Relaxed surfaces of Ni2Li3Zn8 (I-43m)

Miller indices refer to the conventional cell with roughly a = 8.8 Å. A slab's termination, or an adsorbate's site, needn't be the most stable one. Unless it was free, the lattice is the bulk crystal's, which may come from another functional.

A (110) slab (12 Li, 8 Ni and 32 Zn atoms), relaxed in r2SCAN:
52
Lattice="7.6439 0 0 -2.548 7.2067 0 0 0 25.1998" pbc="T T F"
Li 5.757 1.201 6.983
Zn 2.807 3.97 7.027
Li -0.787 5.828 6.983
Zn 2.899 1.457 7.509
Zn 0.408 3.219 7.509
Ni 4.17 5.898 7.55
Zn 5.266 3.706 7.858
Zn 1.739 6.201 7.858
Zn 0.499 0.705 8.077
Zn 6.038 0.045 9.45
Ni 6.753 2.485 9.446
Zn -1.97 5.708 9.45
Ni 0.091 7.195 9.446
Zn 4.334 1.901 9.632
Li 1.784 2.522 9.618
Zn 0.347 4.72 9.632
Li 3.306 4.676 9.559
Zn 0.503 0.711 10.729
Zn 5.357 3.785 11.128
Zn 1.783 6.313 11.128
Ni 4.22 5.968 11.616
Zn 2.831 1.238 11.666
Li 5.877 1.264 11.711
Zn 0.223 3.082 11.666
Li -0.768 5.962 11.711
Zn 2.777 3.927 11.958
Zn 0.229 0.324 13.242
Li 4.328 2.358 13.489
Zn 5.379 4.841 13.534
Li 0.781 4.867 13.489
Zn 2.771 6.685 13.534
Ni 1.672 2.365 13.584
Zn 2.809 0.182 14.072
Zn -0.765 2.709 14.072
Zn 3.051 4.314 14.471
Li 0.758 1.072 15.641
Zn 5.443 1.117 15.568
Zn -0.762 5.504 15.568
Li 4.332 6.126 15.581
Zn 3.126 2.104 15.75
Zn 0.942 3.649 15.75
Ni 5.187 3.592 15.754
Ni 1.658 6.088 15.754
Zn 3.047 4.309 17.123
Zn 2.719 0.103 17.342
Zn -0.809 2.597 17.342
Ni 1.622 2.294 17.65
Zn 5.447 5.061 17.691
Zn 2.956 6.822 17.691
Zn 0.259 0.367 18.173
Li 4.309 2.225 18.217
Li 0.661 4.804 18.217

A (100) slab (18 Li, 12 Ni and 48 Zn atoms), relaxed in r2SCAN with the first 34 atoms held:
78
Lattice="8.8264 0 0 0 8.8264 0 0 0 27.2996" pbc="T T F"
Zn 1.732 1.732 11.063
Zn 7.094 7.094 11.063
Li 4.413 1.312 11.443
Li 1.312 4.413 11.443
Li 7.515 4.413 11.443
Li 4.413 7.515 11.443
Zn 7.094 1.732 11.824
Zn 1.732 7.094 11.824
Zn 5.322 3.504 12.352
Zn 3.504 5.322 12.352
Li 0 0 12.755
Ni 2.878 2.878 12.978
Ni 5.948 5.948 12.978
Zn 2.681 0.38 13.175
Zn 0.38 2.681 13.175
Zn 8.446 6.145 13.175
Zn 6.145 8.446 13.175
Zn 4.794 1.732 14.124
Zn 7.094 4.033 14.124
Zn 1.732 4.794 14.124
Zn 4.033 7.094 14.124
Ni 7.292 1.535 14.322
Ni 1.535 7.292 14.322
Li 4.413 4.413 14.545
Zn 0.909 0.909 14.947
Zn 7.917 7.917 14.947
Zn 2.681 2.681 15.476
Zn 6.145 6.145 15.476
Li 3.101 0 15.856
Li 5.725 0 15.856
Li 0 3.101 15.856
Li 0 5.725 15.856
Zn 6.145 2.681 16.237
Zn 2.681 6.145 16.237
Li 0.228 2.455 6.883
Li 8.598 6.371 6.883
Zn 1.302 0.005 7.391
Zn 7.524 8.822 7.391
Zn 6.542 2.246 7.771
Zn 2.285 6.581 7.771
Li 4.413 4.413 7.991
Zn 1.545 4.22 8.635
Zn 7.282 4.607 8.635
Zn 4.18 1.559 8.735
Zn 4.647 7.267 8.735
Ni 1.847 1.871 8.765
Ni 6.979 6.955 8.765
Zn 6.247 0.342 9.696
Zn 8.478 2.559 9.656
Zn 0.349 6.267 9.656
Zn 2.579 8.484 9.696
Li 0 0 9.853
Ni 5.925 2.889 9.954
Ni 2.901 5.937 9.954
Zn 3.471 3.51 10.349
Zn 5.356 5.317 10.349
Zn 7.923 0.943 16.95
Zn 0.903 7.884 16.95
Ni 1.524 1.512 17.346
Ni 7.302 7.314 17.346
Li 4.413 4.413 17.447
Zn 4.071 1.834 17.604
Zn 1.854 4.064 17.644
Zn 6.972 4.762 17.644
Zn 4.755 6.992 17.604
Ni 6.284 2.566 18.535
Ni 2.542 6.261 18.535
Zn 5.973 0.234 18.564
Zn 2.854 8.593 18.564
Zn 8.633 2.868 18.665
Zn 0.193 5.958 18.665
Li 0 0 19.309
Zn 2.167 2.128 19.529
Zn 6.659 6.698 19.529
Zn 4.418 3.111 19.908
Zn 4.409 5.716 19.908
Li 6.868 4.185 20.416
Li 1.958 4.641 20.416

A (211) slab (18 Li, 12 Ni and 48 Zn atoms), relaxed in r2SCAN with the first 26 atoms held:
78
Lattice="7.6439 0 0 0 12.4824 0 0 0 24.2575" pbc="T T F"
Zn 4.328 6.241 10.633
Zn 3.073 0 10.873
Ni 1.662 2.171 11.105
Li 4.339 2.193 11.092
Ni 1.662 10.312 11.105
Li 4.339 10.289 11.092
Li 1.791 6.241 11.287
Ni 6.758 6.241 11.261
Zn 6.876 1.627 11.419
Zn 6.876 10.855 11.419
Zn 0.22 4.076 11.883
Zn 0.22 8.406 11.883
Zn 0.973 0 12.358
Ni 5.206 0 12.358
Zn 5.316 4.614 12.522
Zn 5.316 7.868 12.522
Zn 2.768 3.792 12.669
Zn 2.768 8.69 12.669
Zn 3.073 1.286 13.1
Zn 3.073 11.197 13.1
Li 3.305 6.241 13.429
Zn 0.328 6.241 13.462
Li 0.757 2.193 13.624
Zn 5.424 2.165 13.608
Li 0.757 10.289 13.624
Zn 5.424 10.317 13.608
Li 6.621 0 7.287
Li 1.759 3.845 7.258
Zn 0.481 6.241 7.311
Li 1.759 8.637 7.258
Zn 1.745 0 7.533
Ni 6.673 4.137 7.75
Ni 6.673 8.345 7.75
Zn 4.273 4.668 7.961
Zn 4.273 7.814 7.961
Zn 5.195 2.183 8.133
Zn 5.195 10.299 8.133
Ni 4.045 0 8.2
Ni 2.557 6.241 8.702
Zn 6.063 6.241 8.766
Zn 2.758 1.866 8.958
Zn 0.1 2.314 8.957
Zn 0.1 10.168 8.957
Zn 2.758 10.616 8.958
Zn 0.556 4.875 9.501
Zn 0.556 7.608 9.501
Li 0.733 0 9.857
Zn 5.623 0 9.899
Li 5.869 4.026 10.079
Zn 2.874 4.153 10.114
Zn 2.874 8.33 10.114
Li 5.869 8.456 10.079
Zn 6.85 0 14.213
Zn 5.581 6.241 14.449
Li 6.878 4.123 14.488
Li 6.878 8.359 14.488
Ni 1.659 0 14.749
Ni 4.23 4.058 14.784
Ni 4.23 8.424 14.784
Li 4.397 0 14.985
Zn 1.831 4.706 14.99
Zn 1.831 7.776 14.99
Zn 2.713 2.214 15.465
Zn 2.713 10.269 15.465
Ni 0.103 6.241 15.961
Zn 3.552 6.241 16.033
Zn 0.24 1.34 16.24
Zn 5.532 2.437 16.155
Zn 5.532 10.046 16.155
Zn 0.24 11.142 16.24
Zn 0.284 3.795 16.747
Zn 5.7 4.978 16.693
Zn 5.7 7.504 16.693
Zn 0.284 8.687 16.747
Zn 2.732 0 16.854
Li 3.2 3.946 17.353
Li 3.2 8.536 17.353
Li 5.693 0 17.533

A (310) slab (24 Li, 16 Ni and 64 Zn atoms), relaxed in r2SCAN with the first 38 atoms held:
104
Lattice="8.8264 0 0 -4.4132 13.9557 0 0 0 25.2246" pbc="T T F"
Ni 2.878 1.82 10.671
Ni 1.535 6.432 10.792
Li 0 11.316 10.802
Zn 4.033 6.183 10.917
Zn 0.909 8.948 10.971
Zn 2.681 10.797 11.03
Zn 7.094 0.368 11.403
Zn 5.322 2.216 11.462
Zn -0.38 4.982 11.517
Ni 5.948 4.733 11.642
Li 0 13.805 11.632
Ni -1.535 9.344 11.763
Zn 3.504 3.941 12.037
Zn 4.794 9.469 12.012
Zn 1.732 0.127 12.125
Zn 6.145 7.165 12.245
Zn 2.681 7.886 12.485
Li 4.413 12.145 12.461
Li 1.312 2.791 12.612
Li 7.515 2.791 12.612
Zn -1.732 11.652 12.739
Li 0 7.393 12.763
Zn 1.732 12.373 12.98
Zn 1.732 5.455 13.099
Zn 3.504 1.641 13.187
Zn 0.38 10.069 13.213
Ni 2.878 10.194 13.462
Ni 5.948 0.85 13.583
Li 4.413 5.733 13.593
Zn 8.446 0.6 13.708
Zn 5.322 3.366 13.762
Zn 7.094 5.215 13.821
Zn -1.732 8.741 14.195
Zn 5.322 10.59 14.253
Zn -0.38 13.355 14.308
Li 4.413 8.222 14.423
Ni -2.878 13.106 14.433
Ni 2.878 3.762 14.554
Li 3.911 4.441 6.86
Li 1.624 13.906 6.97
Zn -1.98 13.95 7.321
Li 0.114 2.225 7.548
Zn 2.944 8.763 7.533
Zn 5.594 9.427 7.557
Zn 4.785 6.963 7.792
Zn 4.373 13.503 7.799
Zn 5.905 2.678 7.98
Ni -1.691 7.54 8.115
Ni -2.699 11.749 8.195
Zn -0.246 12.107 8.233
Zn 2.777 2.3 8.28
Zn 3.793 11 8.435
Zn 0.776 7.929 8.521
Li -0.042 5.393 8.587
Zn 2.63 6.082 8.661
Zn -0.993 9.77 8.83
Ni 1.468 10.299 8.866
Ni 7.23 0.995 9.031
Zn 4.721 0.788 9.257
Zn 6.215 5.606 9.341
Zn 1.969 12.678 9.314
Li 4.314 3.879 9.631
Zn -1.923 13.483 9.822
Li 5.756 8.357 9.921
Zn 7.322 3.272 10.019
Li 3.115 8.448 9.976
Zn 1.68 3.972 10.126
Li 4.423 12.926 10.121
Zn 0.5 1.579 10.17
Zn -0.859 7.261 10.379
Zn -2.709 10.996 10.431
Zn 1.705 8.542 14.794
Zn 3.555 12.279 14.846
Zn 1.679 1.608 15.096
Zn 0.501 4.001 15.054
Li 0.012 6.609 15.104
Zn 7.327 2.31 15.201
Li -1.299 11.09 15.248
Li 1.342 11.184 15.305
Zn 2.494 6.055 15.404
Li 4.311 1.706 15.595
Zn 6.386 6.858 15.917
Zn 1.803 13.939 15.89
Zn 4.724 4.786 15.972
Ni 7.233 4.587 16.195
Ni 5.885 9.239 16.359
Zn 3.423 9.767 16.392
Li -0.039 0.19 16.641
Zn -1.782 13.456 16.562
Zn -3.636 11.609 16.705
Zn -0.614 8.54 16.786
Zn 2.761 3.288 16.939
Zn 4.17 7.429 16.995
Ni 1.719 7.79 17.029
Ni 2.725 11.999 17.11
Zn 5.92 2.892 17.242
Zn -0.039 6.036 17.428
Zn 0.373 12.577 17.432
Li 0.108 3.356 17.684
Zn 1.185 10.113 17.671
Zn -1.467 10.775 17.692
Zn 2.433 5.591 17.909
Li 6.037 5.62 18.257
Li 3.898 1.148 18.362
